Relaxed surfaces of BaFSe (Cmce)

Miller indices refer to the conventional cell with roughly a = 14.4 Å, b = 6.5 Å, c = 6.5 Å. A slab's termination, or an adsorbate's site, needn't be the most stable one. Unless it was free, the lattice is the bulk crystal's, which may come from another functional.

A (311) slab (16 Ba, 16 F and 16 Se atoms), relaxed in r2SCAN+rVV10:
48
Lattice="9.2154 0 0 -2.3014 9.9191 0 0 0 27.4351" pbc="T T F"
Se -0.021 3.111 7.187
F 2.292 7.383 8.17
F 6.916 7.499 8.307
Se 3.41 1.734 8.778
Se 5.816 1.74 8.796
Ba 2.217 4.795 8.777
Ba 7.005 4.861 8.781
Ba 0.056 8.515 8.916
Ba 4.543 8.468 8.875
Se -0.011 2.345 9.452
F 4.583 5.828 9.526
F 0.038 5.986 9.662
F 6.867 4.495 11.33
Se 2.346 9.35 11.261
F 2.353 4.425 11.376
Ba 2.34 1.837 11.91
Ba 6.878 1.866 11.907
Se 5.695 8.677 11.912
Se -1.13 8.612 11.984
Ba 0.004 5.35 12.242
Ba 4.605 5.453 12.254
F -0.022 2.748 12.905
F 4.629 2.858 12.884
Se 2.245 7.68 12.979
F 2.321 1.324 14.53
Se 6.968 6.312 14.456
F 6.884 1.215 14.551
Ba 4.607 8.538 15.181
Ba -0.007 8.642 15.194
Ba -0.042 2.236 15.525
Ba 4.636 2.207 15.529
Se 3.517 5.314 15.523
Se 1.127 5.379 15.452
F 2.345 9.496 16.105
F 6.859 9.566 16.059
Se 6.866 4.642 16.175
F -0.041 8.006 17.773
F 4.63 8.163 17.909
Se 2.309 1.728 17.983
Ba -0.06 5.476 18.52
Se 5.697 2.333 18.64
Ba 4.669 5.523 18.561
Se 8.104 2.339 18.658
Ba 2.207 9.131 18.654
Ba 6.995 9.197 18.658
F 2.296 6.493 19.128
F 6.92 6.608 19.265
Se 2.319 0.962 20.248

A (201) slab (24 Ba, 24 F and 24 Se atoms), relaxed in r2SCAN+rVV10:
72
Lattice="10.1825 0 0 4.1715 12.3493 0 0 0 28.9639" pbc="T T F"
Se 13.042 12.343 7.834
Se 8.328 3.964 8.023
Se 11.351 10.695 7.96
Ba 1.72 2.755 8.445
Ba 4.037 8.983 8.404
F 6.524 9.561 8.538
F 4.167 3.482 8.59
F 5.404 6.89 8.601
F 3.414 0.778 8.652
Ba 5.959 1.605 8.737
Ba 7.909 7.275 8.748
Se 10.636 5.688 9.03
Se 9.802 0.473 9.986
Se 12.3 7.118 10.239
Ba 4.841 5.165 10.441
Ba 7.167 11.286 10.377
F 8.636 9.027 10.737
F 6.306 2.878 10.933
F 9.67 12.242 10.864
F 7.355 6.06 10.971
Ba 8.815 3.854 11.123
Ba 11.07 10.031 11.244
Se 1.947 3.56 11.516
Se 4.254 9.964 11.452
Se 2.474 1.453 12.549
Se 4.686 7.907 12.642
Ba 7.988 7.623 13.002
Ba 5.885 1.396 13.06
F 8.448 2.239 13.254
F 9.474 5.453 13.258
F 10.533 8.524 13.299
F 11.597 11.555 13.333
Ba 12.021 6.288 13.43
Ba 9.912 0.043 13.629
Se 4.557 4.431 13.707
Se 6.82 10.682 13.802
Se 6.152 5.543 15.113
Se 8.415 11.793 15.209
Ba 9.07 3.831 15.285
Ba 11.133 9.936 15.488
F 11.557 4.668 15.583
F 12.622 7.7 15.617
F 10.534 1.635 15.661
F 13.681 10.771 15.658
Ba 2.915 2.478 15.856
Ba 4.984 8.602 15.914
Se 8.285 8.316 16.273
Se 6.326 2.422 16.367
Se 6.854 0.315 17.4
Se 8.718 6.258 17.463
Ba 12.084 6.194 17.672
Ba 10.168 0.021 17.792
F 5.618 10.165 17.946
F 2.495 0.996 17.984
F 3.301 3.982 18.052
F 4.337 7.197 18.178
Ba 5.805 4.938 18.538
Ba 8.134 11.057 18.475
Se 10.86 9.107 18.681
Se 9.182 3.401 18.93
Se 12.528 10.546 19.889
Ba 2.842 2.271 20.177
Ba 5.064 8.946 20.166
F 4.633 0.394 20.326
F 5.385 3.099 20.264
F 7.568 9.334 20.315
F 6.45 6.663 20.378
Ba 7.08 1.123 20.471
Ba 8.937 7.242 20.51
Se 4.638 12.26 20.895
Se 11.804 5.527 20.956
Se 10.113 3.881 21.081

A (100) slab (8 Ba, 8 F and 8 Se atoms), relaxed in r2SCAN+rVV10:
24
Lattice="6.5151 0 0 0 6.5174 0 0 0 30.0294" pbc="T T F"
Se 1.884 4.544 7.81
Se 3.311 3.117 9.094
Ba 0.113 3.191 10.101
Ba 3.242 6.313 10.101
F 4.944 1.453 11.335
F 1.556 1.42 11.452
F 5.043 4.828 11.458
F 1.614 4.861 11.538
Ba 3.288 3.124 12.719
Ba 6.51 6.43 12.92
Se 2.406 0.738 15.016
Se 5.664 2.302 15.016
Se 0.845 3.994 14.99
Se 4.098 5.559 14.992
Ba 3.253 3.17 17.09
Ba 6.475 6.381 17.293
F 1.633 1.6 18.471
F 4.719 1.567 18.552
F 1.692 4.676 18.558
F 4.818 4.709 18.675
Ba 0.005 3.052 19.909
Ba 3.134 6.447 19.908
Se 6.451 6.373 20.915
Se 1.364 1.283 22.197

A (310) slab (12 Ba, 12 F and 12 Se atoms), relaxed in r2SCAN+rVV10:
36
Lattice="6.5151 0 0 0 12.0909 0 0 0 26.3854" pbc="T T F"
Se 1.299 10.636 7.376
Ba 6.406 1.208 8.457
F 1.337 3.347 8.565
F 4.94 3.346 8.565
Ba 6.402 5.42 8.763
Se 6.374 10.074 9.203
Se 2.354 7.475 9.638
Ba 3.111 10.669 10.113
F 4.659 0.798 10.346
F 1.588 0.854 10.342
Ba 3.159 2.996 10.456
Se 4.049 6.281 10.848
Se 0.782 4.932 11.815
Ba 0.102 8.172 12.056
F 4.86 10.138 12.197
Ba 6.467 0.202 12.327
F 1.739 10.268 12.312
Se 5.607 3.494 12.718
Se 2.35 2.244 13.667
Ba 3.21 5.537 14.058
F 4.997 7.561 14.073
F 1.602 7.691 14.189
Ba 3.359 9.658 14.33
Se 4.04 0.806 14.57
Se 0.792 11.548 15.537
Ba 6.416 2.742 15.929
F 1.401 4.94 16.04
F 4.846 4.884 16.043
Ba 6.369 7.16 16.273
Se 5.612 10.354 16.747
Se 3.116 7.755 17.182
Ba 3.144 0.319 17.622
F 1.682 2.392 17.821
F 4.594 2.392 17.821
Ba 3.148 4.53 17.928
Se 4.556 7.194 19.009
